Relaxed structures: amorphous Ti72Si28 oxide

A learned potential made each cell by melting and quenching, and DFT then relaxed it at 0 K.

A cell of the glass, with its volume free (O66Si9Ti24), relaxed in r2SCAN+rVV10:
99
Lattice="10.8667 0 0 0 10.8667 0 0 0 10.8667" pbc="T T T"
Ti 2.028 0.014 0.295
Ti 6.196 0.349 0.273
Ti 5.608 3.776 0.318
O 5.779 9.187 0.319
O 4.005 2.941 0.356
O 7.926 0.147 0.597
O 9.944 5.334 0.58
O 7.535 6.609 0.56
Ti 5.796 7.134 0.726
Si 2.454 3.063 0.84
O 4.913 5.506 1.04
O 3.766 7.755 0.97
O 10.378 10.348 1.075
O 1.907 1.602 1.269
Si 8.965 6.418 1.296
O 9.802 7.799 1.272
Ti 2.879 6.128 1.502
O 6.745 3.413 1.739
Ti 4.271 9.396 1.657
O 2.364 4.335 1.825
O 2.316 9.859 1.86
O 5.407 0.327 2.006
O 1.412 7.054 2.083
Si 10.043 9.132 2.132
O 5.646 7.955 2.511
O 8.619 5.937 2.787
O 8.629 9.447 2.857
O 0.3 9.06 3.313
Ti 7.222 2.787 3.386
O 8.423 1.405 3.523
O 3.433 6.675 3.497
O 4.057 9.635 3.519
Ti 2.26 10.366 3.64
O 6.009 5.759 3.72
Si 5.017 7.054 3.748
O 3.201 1.06 3.818
Ti 4.929 0.547 3.893
Ti 1.456 7.289 3.851
Si 7.611 5.656 4.012
O 0.822 5.575 4.051
O 5.756 2.144 4.175
Ti 8.246 10.596 4.163
O 7.843 4.12 4.461
O 6.542 10.281 4.585
O 0.851 0.394 4.8
O 2.09 8.971 4.912
O 1.893 3.28 4.986
O 7.996 6.771 5.114
Si 0.848 4.501 5.236
O 5.186 7.763 5.185
O 0.091 7.625 5.432
O 10.419 3.516 5.571
Ti 0.31 9.49 5.565
O 9.375 10.095 5.552
Ti 1.051 1.917 5.855
O 4.57 10.817 5.91
Ti 5.725 9.209 6.076
O 1.121 5.325 6.616
O 2.536 1.497 6.79
O 7.447 8.835 6.834
Ti 8.002 6.963 6.887
O 9.334 5.531 7.108
Si 3.927 0.781 7.168
Ti 0.069 6.783 7.153
Ti 9.507 3.679 7.337
O 0.271 10.089 7.332
O 10.784 2.038 7.471
O 6.532 6.153 7.542
O 7.875 0.462 7.59
O 1.587 7.939 7.601
O 9.49 7.929 7.635
Ti 8.943 9.87 7.599
O 5.082 1.82 7.658
O 5.101 8.752 7.667
O 7.913 3.021 7.761
O 3.89 5.86 8.208
O 3.483 10.509 8.258
Ti 6.718 1.673 8.434
Ti 1.748 9.659 8.539
Si 5.442 5.937 8.713
Ti 2.474 6.776 8.898
O 10.334 3.936 9.031
O 0.478 6.328 8.991
Ti 0.352 2.147 9.288
O 6.03 10.753 9.284
O 3.143 8.337 9.4
Ti 4.828 9.268 9.374
O 9.209 9.893 9.437
O 1.622 0.89 9.452
O 5.869 4.631 9.572
O 5.511 7.266 9.702
O 1.135 9.489 10.158
O 9.887 1.433 10.252
O 6.418 2.085 10.281
Ti 0.388 5.056 10.259
O 1.423 3.402 10.421
O 2.207 5.896 10.583
Si 9.364 10.839 10.736
O 3.798 10.541 10.863

A cell of the glass, with its volume free (O66Si9Ti24), relaxed in r2SCAN+rVV10:
99
Lattice="10.5145 0 0 0 10.5145 0 0 0 10.5145" pbc="T T T"
O 0.959 1.71 0.048
O 6.283 2.171 0.06
Ti 6.604 6.256 0.223
O 5.035 5.11 0.293
Ti 1.637 10.365 0.339
Ti 9.022 9.818 0.374
Ti 9.88 4.828 0.662
O 5.878 7.85 0.725
Ti 2.345 2.93 0.95
O 2.996 1.062 1.054
Ti 5.005 0.935 1.189
Ti 7.858 1.908 1.182
O 4.33 2.825 1.365
O 8.522 3.556 1.406
O 9.038 8.346 1.486
O 3.518 7.122 1.582
O 0.616 3.804 1.68
O 2.915 4.722 1.705
Si 4.735 8.183 1.847
O 6.707 5.476 1.919
O 1.602 9.788 2.041
O 9.118 0.554 2.072
Ti 5.091 4.307 2.076
O 4.306 9.717 2.071
O 6.564 0.849 2.194
O 9.308 5.729 2.298
Ti 2.745 0.477 2.996
O 6.447 3.255 3.009
O 0.984 7.128 2.981
Ti 9.623 7.529 2.99
Ti 2.623 6.094 3.095
O 1.706 2.004 3.168
Ti 7.898 4.594 3.158
O 4.294 1.385 3.341
O 5.522 7.864 3.312
Ti 0.684 3.467 3.624
O 4.399 5.2 3.58
Ti 9.004 0.019 3.814
O 7.782 9.151 3.799
O 10.334 9.13 3.857
O 9.303 3.524 3.989
O 1.668 4.841 4.052
Ti 5.98 1.578 4.184
O 3.118 7.319 4.348
Si 6.286 8.927 4.366
O 6.921 5.351 4.519
Ti 1.487 8.28 4.465
O 7.885 1.417 4.651
O 9.019 6.926 4.679
O 2.39 10.06 4.716
O 5.664 10.331 4.748
Ti 5.384 6.248 4.776
O 10.163 0.767 5.168
O 6.193 7.903 5.612
O 5.462 2.519 5.662
O 0.578 3.204 5.709
Ti 9.194 2.629 5.759
O 0.746 7.534 5.861
Si 2.669 10.242 6.341
O 3.106 3.471 6.408
Ti 9.417 7.386 6.352
O 4.924 5.959 6.487
Si 10.165 0.071 6.662
O 3.605 0.952 6.692
O 8.686 3.938 6.734
O 9.279 9.217 6.682
Si 4.277 2.424 6.763
O 3.305 8.85 6.83
Si 1.594 3.608 6.959
O 7.74 6.517 7.015
O 1.203 10.351 7.057
Ti 6.024 7.095 7.418
O 9.503 1.324 7.493
O 1.515 5.09 7.604
O 9.796 6.22 7.973
O 1.223 2.531 8.098
O 5.627 8.731 8.243
O 6.647 0.812 8.302
O 4.826 2.653 8.274
Ti 8.15 5.093 8.36
O 1.328 7.643 8.452
Ti 3.007 8.249 8.546
Si 0.775 6.133 8.595
O 7.245 3.53 8.669
Si 6.271 2.288 8.924
O 6.418 6.001 8.885
Si 6.331 9.925 9.104
Ti 10.302 2.131 9.166
O 3.703 6.685 9.152
O 9.76 3.805 9.485
O 7.72 9.332 9.711
O 2.821 9.512 9.79
O 2.738 3.825 9.958
O 0.051 9.775 10.047
O 0.867 5.775 10.207
O 8.763 1.266 10.265
O 8.404 5.773 10.258
O 5.292 10.379 10.264
Ti 3.247 5.509 10.483

A cell of the glass, with its volume free (O66Si9Ti24), relaxed in r2SCAN+rVV10:
99
Lattice="10.6625 0 0 0 10.6625 0 0 0 10.6625" pbc="T T T"
O 7.453 2.128 0.04
O 10.211 6.917 0.134
O 7.005 7.525 0.186
Ti 6.242 9.099 0.547
Ti 0.502 1.611 0.596
O 0.812 10.35 0.635
O 4.328 5.425 0.755
O 4.912 1.677 0.92
O 7.53 10.308 1.011
O 9.478 1.099 1.147
Si 6.268 2.578 1.128
O 0.376 3.231 1.447
O 1.278 8.226 1.536
Ti 3.313 1.887 1.798
O 1.242 5.597 1.937
O 5.184 8.881 1.916
O 2.887 3.609 2.231
O 1.594 1.143 2.276
O 5.976 3.8 2.265
Si 1.321 4.078 2.446
O 7.058 1.762 2.516
Si 1.802 6.997 2.455
Ti 1.091 9.997 2.492
Ti 8.473 0.309 2.552
Ti 4.78 5.372 2.552
O 3.436 6.945 2.569
O 9.839 9.605 2.68
O 6.275 6.288 2.978
O 2.788 9.578 3.105
O 3.974 1.335 3.342
Ti 4.174 8.588 3.396
O 9.47 1.648 3.573
O 8.591 4.374 3.682
Ti 6.992 3.035 3.923
O 1.232 7.325 3.928
O 8.843 7.396 3.912
O 0.858 3.947 4.025
O 7.877 10.08 4.141
O 4.17 4.852 4.228
Ti 7.686 6.012 4.161
O 5.242 9.895 4.374
Ti 9.883 2.975 4.583
Ti 9.549 8.931 4.554
O 0.598 10.109 4.554
O 5.548 2.493 4.916
Ti 4.539 0.87 4.965
O 6.602 4.642 5.079
O 3.719 7.658 5.058
O 6.365 7.605 5.279
O 0.752 1.918 5.448
O 8.137 2.625 5.468
Ti 6.702 9.528 5.615
Si 1.287 0.403 5.678
O 2.914 0.421 5.657
Ti 1.63 7.209 5.72
Ti 4.818 4.311 5.82
O 10.524 7.864 5.944
Ti 1.609 3.662 6.109
Si 4.942 7.429 6.131
O 1.712 5.468 6.223
O 8.393 5.833 6.157
O 8.462 9.081 6.218
O 3.347 3.197 6.282
O 5.92 0.343 6.466
O 10.158 3.757 6.555
Ti 7.885 4.035 6.65
O 4.746 5.935 6.697
Ti 8.954 7.356 7.037
O 2.338 8.276 7.02
O 5.164 8.752 7.08
O 0.869 10.494 7.155
O 6.214 3.663 7.383
O 1.496 2.806 7.905
Si 1.91 9.511 7.953
O 10.103 6.654 8.23
O 7.522 7.548 8.207
Ti 5.014 10.403 8.156
O 8.39 3.148 8.264
Ti 10.298 3.119 8.387
O 3.172 10.467 8.355
O 4.841 1.687 8.607
O 7.326 0.715 8.744
Ti 3.089 2.439 8.889
Ti 6.647 2.448 8.898
O 3.614 4.141 9.159
O 5.621 5.993 9.208
O 1.265 8.785 9.232
O 10.203 1.602 9.51
O 10.574 4.46 9.534
Si 7.065 6.669 9.482
Si 9.802 5.893 9.643
O 8.209 5.527 9.71
O 5.399 9.63 9.703
O 9.321 9.553 9.913
Si 4.806 4.859 10.015
Ti 8.598 0.535 10.121
O 5.871 3.646 10.318
O 2.37 1.943 10.471
Ti 0.137 8.676 10.582
